Relaxed point defects in BaFeO3 (Pm-3m)

Each is one defect in a periodic cell, named by the atoms that it adds and removes. Nearby atoms may have rearranged, and its site needn't be the most stable one. Unless it was free, the lattice is the bulk crystal's, which may come from another functional.

One O vacancy (Ba12Fe12O35, net moment 49.9 μB), relaxed in r2SCAN:
59
Lattice="3.9393 7.8785 3.9393 3.9393 3.9393 -7.8785 -7.8785 3.9393 3.9393" pbc="T T T"
O 2.013 4.053 -5.911
Fe 1.783 5.907 -5.905
O 2.021 5.897 -4.053
Ba -0.001 3.935 -3.936
Ba 0 7.879 -3.939
Ba 3.943 7.894 -3.914
O 5.909 9.848 -3.939
O -0.01 1.981 -1.964
O 1.97 3.939 -1.97
O -3.931 5.914 -1.973
Fe -1.967 5.91 -1.98
O -0.019 5.911 -1.977
Fe 1.987 5.917 -1.966
O 1.981 7.804 -1.98
O -2.02 7.998 -1.982
Fe -1.783 9.85 -1.974
O 0.125 9.838 -1.982
O 3.905 9.85 -1.994
Fe 5.943 9.846 -1.97
Fe 2.019 9.869 -1.969
O -2.013 11.704 -1.967
O 1.97 11.818 -1.97
O -2.022 9.841 -0.147
O 1.989 9.839 -0.084
O 5.907 9.851 -0.071
Ba -0.006 3.967 -0.028
O -1.97 5.909 0
Ba -3.934 7.851 0.028
Ba 0.005 7.877 0.002
Ba 3.939 7.879 0
Ba 0.003 11.81 0.007
O 1.958 13.789 0.005
O -1.918 1.977 0.147
O 1.972 5.907 0.071
Fe 1.973 9.849 1.949
O -1.919 3.82 1.982
O -5.921 4.014 1.98
Fe -5.926 5.901 1.966
O -3.921 5.907 1.977
Fe -1.972 5.908 1.98
O -0.008 5.904 1.973
Fe 1.936 5.911 1.97
O -1.962 7.968 1.976
O 1.969 7.962 1.975
O -3.929 9.837 1.964
Fe -1.973 9.847 1.99
O 0 9.848 1.97
O -1.969 11.734 1.964
O 1.962 11.728 1.964
O -1.958 5.907 3.934
Ba -3.938 7.882 3.936
Ba -0.003 7.886 3.932
Ba 3.935 7.863 3.914
Ba -0.005 11.819 3.937
O -1.989 9.858 4.023
O -5.961 5.921 4.053
O -3.905 9.847 5.933
Fe -2.019 9.827 5.908
O -0.125 9.858 5.921
